Relaxed structures: C2/m As2Te3(100) on Fm-3m CaSe(100)

2 cells of As2Te3(100) on 5 of CaSe(100), with [010] along [011]; the film is strained by +4.4% and +4.1% in the plane and −1.8% along its normal. The learned potential PET-MAD placed the film on the substrate, for up to three pairs of terminations. DFT then relaxed up to 6 Å on each side of the interface, with the rest of the substrate held and the rest of the film rigid, and the same atoms of each slab alone.

The interface (32 As, 35 Ca, 35 Se and 48 Te atoms), relaxed in r2SCAN+rVV10:
150
Lattice="4.1864 0 0 0 20.9318 0 0 0 61.44" pbc="T T F"
Se 2.094 2.092 6.571
Se 2.094 6.279 6.571
Se 2.094 10.465 6.571
Se 2.094 14.651 6.571
Se 2.094 18.838 6.571
Ca 0.001 -0.001 6.683
Ca 0.001 4.185 6.683
Ca 0.001 8.372 6.683
Ca 0.001 12.558 6.683
Ca 0.001 16.744 6.683
Ca 2.094 2.093 9.536
Ca 2.094 6.279 9.536
Ca 2.094 10.466 9.536
Ca 2.094 14.652 9.536
Ca 2.094 18.838 9.536
Se 4.185 -0.001 9.578
Se 4.185 4.186 9.578
Se 4.185 8.372 9.578
Se 4.185 12.559 9.578
Se 4.185 16.745 9.578
Ca 0 0 12.515
Se 2.093 2.093 12.515
Ca 0 4.186 12.515
Se 2.093 6.279 12.515
Ca 0 8.373 12.515
Se 2.093 10.466 12.515
Ca 0 12.559 12.515
Se 2.093 14.652 12.515
Ca 0 16.745 12.515
Se 2.093 18.839 12.515
Se 0 0 15.476
Ca 2.093 2.093 15.476
Se 0 4.186 15.476
Ca 2.093 6.279 15.476
Se 0 8.373 15.476
Ca 2.093 10.466 15.476
Se 0 12.559 15.476
Ca 2.093 14.652 15.476
Se 0 16.745 15.476
Ca 2.093 18.839 15.476
Ca 0 0 18.436
Se 2.093 2.093 18.436
Ca 0 4.186 18.436
Se 2.093 6.279 18.436
Ca 0 8.373 18.436
Se 2.093 10.466 18.436
Ca 0 12.559 18.436
Se 2.093 14.652 18.436
Ca 0 16.745 18.436
Se 2.093 18.839 18.436
Se 0.002 8.377 21.336
Se 0.002 0.003 21.388
Ca 2.095 2.093 21.433
Se 0.002 4.185 21.399
Ca 2.095 6.274 21.408
Ca 2.095 10.481 21.395
Se 0.002 12.567 21.376
Ca 2.095 14.655 21.411
Se 0.002 16.741 21.38
Ca 2.096 18.838 21.386
Ca 0.003 8.403 24.186
Ca 0.005 0.021 24.308
Ca 0.003 4.2 24.314
Ca 0.003 12.562 24.274
Ca 0.005 16.711 24.286
Se 2.1 18.8 24.316
Se 2.097 2.101 24.438
Se 2.097 6.298 24.392
Se 2.097 10.495 24.368
Se 2.097 14.643 24.403
Te 0.019 19.267 27.148
Te 0.025 8.357 27.337
As 2.119 9.804 28.349
Te 2.118 15.715 28.537
As 2.114 20.463 28.455
Te 2.12 5.267 28.611
As 0.022 17.311 29.714
Te 0.026 2.045 29.836
As 0.026 6.781 29.839
Te 0.025 12.464 29.799
Te 2.119 8.744 30.733
Te 2.118 19.183 30.729
As 2.118 14.258 30.851
As 2.122 3.779 30.953
Te 0.024 15.894 31.986
As 0.028 0.678 32.085
Te 0.026 5.343 32.147
As 0.028 11.142 32.079
Te 2.12 1.944 33.36
Te 2.12 12.41 33.36
Te 2.11 8.029 34.326
Te 2.11 18.495 34.326
As 0.019 9.321 35.529
As 0.019 19.787 35.529
Te 0.01 4.559 35.696
Te 0.01 15.025 35.696
As 2.107 6.196 36.797
As 2.107 16.662 36.797
Te 2.107 1.269 37.015
Te 2.107 11.735 37.015
Te 0.018 8.081 37.84
Te 0.018 18.547 37.84
As 0.013 3.164 38.066
As 0.013 13.63 38.066
Te 2.105 4.807 39.165
Te 2.105 15.273 39.165
As 2.118 0.039 39.325
As 2.118 10.505 39.325
Te 0.027 1.326 40.532
Te 0.027 11.792 40.532
Te 0.016 7.411 41.498
Te 0.016 17.877 41.498
As 2.112 8.703 42.701
As 2.112 19.168 42.701
Te 2.103 3.941 42.869
Te 2.103 14.407 42.869
As 0.014 5.578 43.969
As 0.014 16.044 43.969
Te 0.014 0.651 44.187
Te 0.014 11.117 44.187
Te 2.111 7.463 45.013
Te 2.111 17.929 45.013
As 2.106 2.546 45.238
As 2.106 13.012 45.238
Te 0.012 4.189 46.337
Te 0.012 14.655 46.337
As 0.025 9.887 46.498
As 0.025 20.353 46.498
Te 2.12 0.708 47.704
Te 2.12 11.174 47.704
Te 2.11 6.793 48.671
Te 2.11 17.259 48.671
As 0.019 8.084 49.873
As 0.019 18.55 49.873
Te 0.017 3.338 49.974
Te 0.017 13.803 49.974
As 2.109 4.968 51.117
As 2.109 15.434 51.117
Te 2.111 0.077 51.345
Te 2.111 10.543 51.345
Te 0.02 6.794 52.162
Te 0.02 17.26 52.162
As 0.008 1.969 52.341
As 0.008 12.435 52.341
Te 2.108 3.561 53.485
Te 2.108 14.027 53.485
As 2.112 9.417 53.696
As 2.112 19.883 53.696
Te 0.015 0.257 54.872
Te 0.015 10.723 54.872

The strained slab of C2/m As2Te3(100) alone (32 As and 48 Te atoms), relaxed in r2SCAN+rVV10:
80
Lattice="4.1864 0 0 0 20.9318 0 0 0 40.96" pbc="T T F"
Te 0.029 8.481 6.655
Te 0.029 18.947 6.656
As 2.121 9.829 7.816
As 2.121 20.296 7.816
Te 2.123 5.24 8.038
Te 2.123 15.705 8.038
As 0.028 6.806 9.174
As 0.028 17.271 9.174
Te 0.032 2 9.284
Te 0.032 12.465 9.284
Te 2.123 8.703 10.165
Te 2.123 19.169 10.164
As 2.121 3.785 10.387
As 2.121 14.251 10.387
As 0.036 0.653 11.531
Te 0.029 5.384 11.514
As 0.036 11.119 11.531
Te 0.029 15.849 11.514
Te 2.129 1.91 12.821
Te 2.129 12.376 12.821
Te 2.119 7.995 13.787
Te 2.119 18.461 13.787
As 0.028 9.287 14.99
As 0.028 19.753 14.99
Te 0.019 4.525 15.158
Te 0.019 14.991 15.158
As 2.116 6.162 16.258
As 2.116 16.628 16.258
Te 2.116 1.235 16.476
Te 2.116 11.701 16.476
Te 0.027 8.047 17.302
Te 0.027 18.513 17.302
As 0.021 3.13 17.527
As 0.021 13.596 17.527
Te 2.114 4.774 18.626
Te 2.114 15.239 18.626
As 2.127 0.005 18.786
As 2.127 10.471 18.786
Te 0.036 1.292 19.993
Te 0.036 11.758 19.993
Te 0.025 7.377 20.959
Te 0.025 17.843 20.959
As 2.121 8.669 22.162
As 2.121 19.134 22.162
Te 2.112 3.907 22.33
Te 2.112 14.373 22.33
As 0.023 5.544 23.43
As 0.023 16.01 23.43
Te 0.023 0.617 23.648
Te 0.023 11.083 23.648
Te 2.12 7.429 24.474
Te 2.12 17.895 24.474
As 2.115 2.512 24.699
As 2.115 12.978 24.699
Te 0.021 4.155 25.798
Te 0.021 14.621 25.798
As 0.034 9.853 25.959
As 0.034 20.319 25.959
Te 2.129 0.674 27.166
Te 2.129 11.14 27.166
Te 2.119 6.759 28.132
Te 2.119 17.225 28.132
As 0.028 8.05 29.335
As 0.028 18.516 29.335
Te 0.026 3.304 29.435
Te 0.026 13.77 29.435
As 2.118 4.934 30.578
As 2.118 15.4 30.578
Te 2.12 0.044 30.806
Te 2.12 10.51 30.806
Te 0.029 6.76 31.623
Te 0.029 17.226 31.623
As 0.017 1.935 31.803
As 0.017 12.401 31.803
Te 2.117 3.527 32.946
Te 2.117 13.993 32.946
As 2.121 9.383 33.157
As 2.121 19.849 33.157
Te 0.024 0.223 34.333
Te 0.024 10.689 34.333
